Relaxed structures from a DFT study of the reaction Si-O + NH3 → Si-NH2 + H-O of one molecule with one Si-O bond in porous organosilicate glass (SiCOH) with two methyl groups to three Si (modelled as Si27C18O45H54)

They can include metastable forms, forms that only their symmetry keeps from distorting, and reference structures, such as a clean host or a free molecule. Many lattices were held, and may come from another functional. Learned potentials proposed many of the starting structures, and made any amorphous part.

A cell of the film with the gas or its products, at a minimum along the reaction's path (18 C, 57 H, 1 N, 45 O and 27 Si atoms), relaxed in r2SCAN+rVV10:
148
Lattice="13.1147 -0.3886 -0.0922 -0.3884 13.3201 0.3641 -0.1153 0.3827 12.5071" pbc="T T T"
O 3.316 0.933 0.111
C 10.914 10.104 0.325
O 0.296 4.975 0.429
Si 11.121 11.936 0.388
O 9.685 12.658 0.523
Si 1.962 11.043 0.664
H 11.432 2.216 0.837
H 7.69 3.93 0.805
Si 1.67 5.707 0.915
Si 8.137 12.704 1
O 8.197 0.909 1.081
H 6.115 3.16 1.064
H 10.642 9.74 1.322
O 1.191 9.812 1.348
O 1.207 7.191 1.37
Si 3.285 0.298 1.59
C 7.053 3.448 1.552
O 12.079 12.318 1.662
O 2.446 12.063 1.822
H 2.782 3.791 1.957
H 3.922 8.513 2.027
O 4.766 0.373 2.211
Si 7.881 1.969 2.263
H 6.823 4.183 2.329
C 2.541 4.814 2.262
Si 1.489 8.501 2.262
O 7.915 11.684 2.25
O 2.281 1.134 2.539
H 3.471 5.323 2.535
C 3.23 8.572 2.875
O 9.249 2.366 3.041
H 6.387 9.098 3.006
H 1.905 4.745 3.151
Si 11.977 12.003 3.244
O 6.933 1.246 3.383
H 3.416 9.521 3.391
Si 5.71 0.206 3.515
O 0.385 8.516 3.456
O 12.147 10.417 3.516
H 3.474 7.758 3.563
H 8.028 8.928 3.657
Si 7.299 11.266 3.697
O 10.519 12.479 3.737
C 7.072 9.446 3.785
Si 1.387 1.12 3.885
O 5.857 12.001 3.909
O 0.561 2.496 4.052
O -0.005 13.179 4.167
Si -0.121 9.703 4.432
Si 9.752 2.315 4.593
O 11.251 2.933 4.592
H 6.655 9.154 4.754
O 4.918 0.562 4.871
H 10.851 5.842 4.924
O 8.284 11.774 4.889
O 9.807 0.779 5.132
Si 12.764 2.783 5.148
H 2.788 6.327 5.063
O 1.191 10.416 5.051
Si 9.693 12.541 5.144
O 2.326 0.946 5.186
H 8.503 4.297 5.346
O 0.207 4.677 5.492
O 12.042 8.683 5.469
H 7.626 2.789 5.678
C 8.613 3.263 5.683
Si 3.638 0.22 5.812
H 9.631 6.793 5.803
H 3.164 4.794 5.855
C 10.589 6.27 5.897
C 2.736 5.79 6.015
H 3.557 8.823 6.104
O 3.047 11.93 6.127
H 10.588 10.644 6.409
Si 2.022 10.71 6.407
H 12.525 0.755 6.54
Si 11.895 7.413 6.486
C 10.64 11.734 6.496
H 11.702 12.003 6.457
H 10.465 5.45 6.609
Si 0.986 5.622 6.555
O 0.245 7.072 6.641
C 12.827 1.793 6.702
H 8.975 3.282 6.716
H 3.358 6.317 6.741
C 2.982 9.236 6.939
H 0.719 2.173 7.224
H 2.311 8.457 7.311
C 3.898 0.834 7.522
H 4.075 1.914 7.522
H 12.153 2.223 7.452
O 0.93 11.155 7.537
H 10.264 12.031 7.478
H 3.684 9.512 7.73
O 11.493 8.06 7.911
H 4.759 0.348 7.993
O 0.935 4.932 8.042
H 3.015 0.64 8.141
H 9.62 10.094 8.45
H 3.993 7.291 8.806
O 11.801 5.425 8.99
Si 0.789 11.102 9.14
H 3.812 5.585 9.229
Si 0.22 5.438 9.41
Si 11.494 8.786 9.355
H 5.082 9.436 9.441
C 10.029 9.917 9.445
H 11.422 6.135 9.569
C 3.908 6.591 9.643
O -0.174 9.905 9.621
O 0.133 12.5 9.634
H 2.819 3.551 9.657
O 2.269 10.914 9.775
H 10.282 10.886 9.885
O 1.046 6.731 9.988
H 9.231 9.473 10.051
H 5.302 11.059 10.116
H 4.185 2.531 10.152
H 4.843 6.633 10.212
C 4.932 10.052 10.331
C 3.367 3.161 10.519
O 0.279 4.249 10.501
N 11.382 7.601 10.612
O 1.359 1.181 10.672
Si 2.477 7.046 10.713
Si 3.174 10.109 10.866
H 3.802 3.998 11.072
H 12.242 7.406 11.12
O 2.531 8.633 11.053
H 5.552 9.636 11.133
Si 0.124 13.141 11.119
H 10.628 7.713 11.281
H 7.031 13.302 11.275
Si 2.264 2.173 11.597
O 11.719 12.944 11.556
H 11.257 2.018 11.668
H 7.189 11.603 11.744
H 10.681 3.644 12.066
Si -0.007 3.977 12.089
O 2.546 6.229 12.121
H 10.006 10.199 12.138
C 6.928 12.601 12.11
O 0.818 12.118 12.153
C 11.444 2.892 12.296
O 3.111 10.887 12.303
H 5.876 12.585 12.416
O 1.227 3.004 12.533
H 11.727 9.984 12.544

A cell of the film after the reaction (18 C, 57 H, 1 N, 45 O and 27 Si atoms), relaxed in r2SCAN+rVV10:
148
Lattice="13.1147 -0.3886 -0.0922 -0.3884 13.3201 0.3641 -0.1153 0.3827 12.5071" pbc="T T T"
O 3.323 0.954 0.125
C 10.915 10.129 0.327
O 0.288 4.996 0.383
Si 11.132 11.959 0.397
O 9.699 12.69 0.531
Si 1.961 11.049 0.664
H 11.436 2.223 0.823
H 7.732 3.94 0.811
Si 1.657 5.721 0.896
Si 8.147 12.701 0.998
O 8.165 0.901 1.065
H 6.143 3.197 1.065
O 1.188 7.204 1.346
H 10.61 9.767 1.315
O 1.186 9.824 1.353
Si 3.291 0.304 1.597
C 7.086 3.463 1.554
O 12.085 12.331 1.677
O 2.446 12.073 1.818
H 2.732 3.795 1.962
H 3.904 8.488 2.024
O 4.772 0.363 2.217
Si 7.885 1.964 2.255
H 6.87 4.195 2.338
C 2.499 4.822 2.258
Si 1.473 8.502 2.254
O 7.949 11.689 2.258
H 3.432 5.322 2.542
O 2.293 1.14 2.554
C 3.213 8.554 2.872
O 9.267 2.325 3.028
H 6.389 9.108 2.996
H 1.851 4.766 3.138
Si 11.988 12.006 3.258
O 6.93 1.261 3.382
O 0.363 8.511 3.443
H 3.41 9.499 3.391
Si 5.72 0.205 3.518
O 12.133 10.416 3.518
H 3.447 7.734 3.558
H 8.034 8.922 3.631
Si 7.324 11.264 3.699
C 7.083 9.445 3.771
O 10.544 12.508 3.769
Si 1.399 1.11 3.9
O 5.888 12.008 3.911
O 0.553 2.472 4.069
O 0.029 13.152 4.178
Si -0.142 9.692 4.428
Si 9.743 2.302 4.59
O 11.244 2.915 4.603
H 6.674 9.15 4.743
O 4.93 0.549 4.878
H 10.822 5.823 4.944
O 8.309 11.752 4.896
H 2.775 6.334 5.043
O 1.173 10.39 5.057
O 9.781 0.774 5.157
O 2.342 0.952 5.201
Si 12.757 2.77 5.158
Si 9.702 12.543 5.167
H 8.492 4.304 5.285
O 0.2 4.668 5.484
O 12.014 8.668 5.456
H 7.601 2.807 5.633
C 8.591 3.275 5.643
Si 3.648 0.203 5.814
H 3.158 4.8 5.83
H 9.611 6.784 5.823
C 10.568 6.26 5.915
C 2.727 5.794 5.993
H 3.535 8.807 6.117
O 3.038 11.916 6.099
Si 2.011 10.703 6.404
H 10.591 10.65 6.442
Si 0.98 5.621 6.54
Si 11.881 7.406 6.483
C 10.645 11.741 6.526
H 11.707 12.009 6.492
H 12.522 0.754 6.567
H 10.446 5.446 6.635
O 0.232 7.067 6.625
C 12.826 1.794 6.721
H 8.939 3.312 6.68
H 3.347 6.321 6.72
C 2.969 9.234 6.951
H 0.72 2.175 7.238
H 2.299 8.462 7.341
C 3.915 0.786 7.534
H 4.114 1.862 7.549
H 12.156 2.228 7.471
O 0.928 11.17 7.535
H 10.262 12.041 7.505
H 3.678 9.52 7.732
O 11.497 8.063 7.909
H 4.765 0.276 7.999
O 0.939 4.935 8.028
H 3.027 0.602 8.149
H 9.573 10.046 8.457
H 4.005 7.294 8.8
O 11.808 5.429 8.987
Si 0.784 11.117 9.138
H 3.826 5.589 9.226
Si 0.227 5.436 9.398
Si 11.492 8.79 9.353
H 5.082 9.455 9.434
C 10.013 9.904 9.446
H 11.433 6.14 9.569
C 3.92 6.596 9.639
O -0.183 9.923 9.617
O 0.132 12.516 9.634
H 2.831 3.564 9.666
O 2.263 10.925 9.776
H 10.265 10.89 9.849
O 1.057 6.724 9.981
H 9.238 9.47 10.087
H 5.297 11.076 10.116
H 4.196 2.547 10.168
H 4.854 6.641 10.209
C 4.929 10.067 10.326
C 3.377 3.176 10.53
O 0.286 4.237 10.48
N 11.393 7.605 10.61
O 1.379 1.187 10.675
Si 2.486 7.05 10.705
Si 3.171 10.117 10.861
O 2.532 8.638 11.037
H 3.808 4.015 11.084
H 12.256 7.409 11.114
H 5.548 9.651 11.128
Si 0.132 13.154 11.121
H 10.641 7.711 11.283
H 7.045 13.242 11.263
Si 2.271 2.186 11.604
O 11.732 12.969 11.567
H 11.243 2.033 11.653
H 7.244 11.557 11.764
H 10.677 3.66 12.064
Si -0.01 3.982 12.069
O 2.555 6.242 12.12
H 10.026 10.23 12.117
C 6.956 12.555 12.11
O 0.82 12.122 12.15
C 11.439 2.904 12.283
O 3.109 10.886 12.304
H 5.903 12.516 12.412
O 1.222 3.014 12.531
H 11.733 10.002 12.574

A cell of the film after the gas was taken out (18 C, 54 H, 45 O and 27 Si atoms), relaxed in r2SCAN+rVV10:
144
Lattice="13.1147 -0.3886 -0.0922 -0.3884 13.3201 0.3641 -0.1153 0.3827 12.5071" pbc="T T T"
O 3.072 0.975 0.043
C 10.489 10.307 0.226
H 11.426 9.752 0.336
Si 10.792 12.124 0.308
O 0.758 5.026 0.519
Si 1.991 11.009 0.554
H 11.403 2.841 0.887
Si 7.929 13.001 0.861
O 7.992 1.201 0.977
Si 2.194 5.607 1.009
H 9.811 9.991 1.027
O 1.619 9.568 1.154
H 7.911 4.265 1.319
H 6.242 3.677 1.417
Si 3.081 0.311 1.509
H 3.346 3.521 1.571
O 2.427 12.033 1.734
O 11.541 12.508 1.708
O 1.881 7.001 1.763
C 7.195 3.732 1.952
C 3.062 4.426 2.119
O 4.528 0.544 2.172
H 4.432 8.666 2.159
O 7.948 12.02 2.163
Si 2.007 8.503 2.321
H 6.697 9.247 2.334
O 1.957 1.02 2.426
Si 7.807 2.047 2.352
H 3.973 4.869 2.535
H 2.411 4.12 2.944
H 7.041 4.321 2.862
C 3.702 8.827 2.959
O 9.225 2.096 3.143
O 12.612 10.528 3.063
Si 11.804 11.93 3.189
O 6.756 1.267 3.334
H 8.172 9.159 3.31
C 7.148 9.549 3.283
H 3.815 9.857 3.313
Si 5.54 0.21 3.388
O 0.879 8.669 3.481
Si 7.199 11.376 3.458
O 5.697 12.015 3.563
Si 1.192 1.056 3.847
H 3.956 8.152 3.783
H 11.192 6.281 3.889
O 10.427 11.655 3.975
H 6.584 9.078 4.093
O 12.652 12.99 4.064
O 0.655 2.545 4.181
Si 0.183 9.92 4.229
Si 9.808 1.987 4.659
O 11.244 2.739 4.658
H 9.785 6.995 4.706
O 4.805 0.366 4.81
H 2.665 6.131 4.818
O 7.985 11.793 4.821
C 10.743 6.49 4.866
O 2.184 0.605 5.031
O 1.31 10.765 5.03
O 10.053 0.434 5.064
O 12.183 8.945 5.144
Si 9.519 12.152 5.236
Si 12.751 2.707 5.253
H 10.553 5.527 5.35
H 8.502 3.831 5.634
O 0.032 4.634 5.655
Si 3.542 0.2 5.814
H 7.678 2.275 5.835
H 2.987 4.688 5.781
C 2.626 5.722 5.834
C 8.654 2.771 5.863
Si 11.863 7.529 5.884
H 2.391 8.37 6.173
O 0.178 7.181 6.264
Si 0.896 5.734 6.465
H 3.314 6.29 6.466
H 3.91 9.228 6.476
Si 1.975 10.735 6.516
H 12.64 0.627 6.587
O 3.031 11.962 6.627
H 9.875 10.227 6.718
C 12.869 1.68 6.782
C 2.863 9.142 6.784
C 10.021 11.309 6.788
H 9.041 2.7 6.885
H 11.086 11.48 6.985
H 3.787 2.313 7.055
C 3.78 1.246 7.303
H 0.759 2.12 7.307
O 11.165 7.893 7.306
H 12.168 2.042 7.543
O 0.747 10.957 7.566
H 9.456 11.686 7.647
H 4.73 1.011 7.792
H 2.827 8.807 7.825
H 2.975 1.07 8.025
O 0.878 5.384 8.058
H 4.689 10.168 8.743
H 4.673 7.205 8.944
Si 11.502 7.924 8.897
Si 0.434 10.738 9.135
O 12.459 9.187 9.242
O 12.283 6.554 9.282
H 4.381 5.527 9.42
H 4.573 11.796 9.418
H 2.563 3.505 9.488
Si 0.492 6.033 9.492
H 9.277 7.196 9.597
H 9.402 8.962 9.599
C 4.638 10.734 9.677
C 4.535 6.54 9.803
C 9.933 8.037 9.843
O -0.155 12.112 9.758
H 3.957 2.501 9.942
O 1.811 10.344 9.871
O 1.718 6.957 10.007
H 5.573 10.576 10.221
C 3.118 3.083 10.332
H 5.464 6.547 10.382
O 1.307 0.888 10.529
O 0.196 4.812 10.496
Si 3.199 10.226 10.699
Si 3.116 7.119 10.827
H 6.934 0.162 10.903
H 3.525 3.909 10.925
H 10.12 8.022 10.921
Si -0.042 12.933 11.146
O 3.335 8.687 11.2
Si 2.036 2.059 11.402
O 11.61 13 11.567
H 10.959 2.79 11.712
H 9.921 10.413 11.775
H 6.779 11.815 11.811
Si 0.014 4.287 12.031
O 3.099 11.204 12.005
C 6.555 12.832 12.148
O 0.898 2.928 12.159
H 10.769 4.472 12.247
O 3.024 6.272 12.21
O 0.58 11.975 12.296
C 11.377 3.569 12.357
H 5.547 12.828 12.578
O 9.295 13.35 12.702
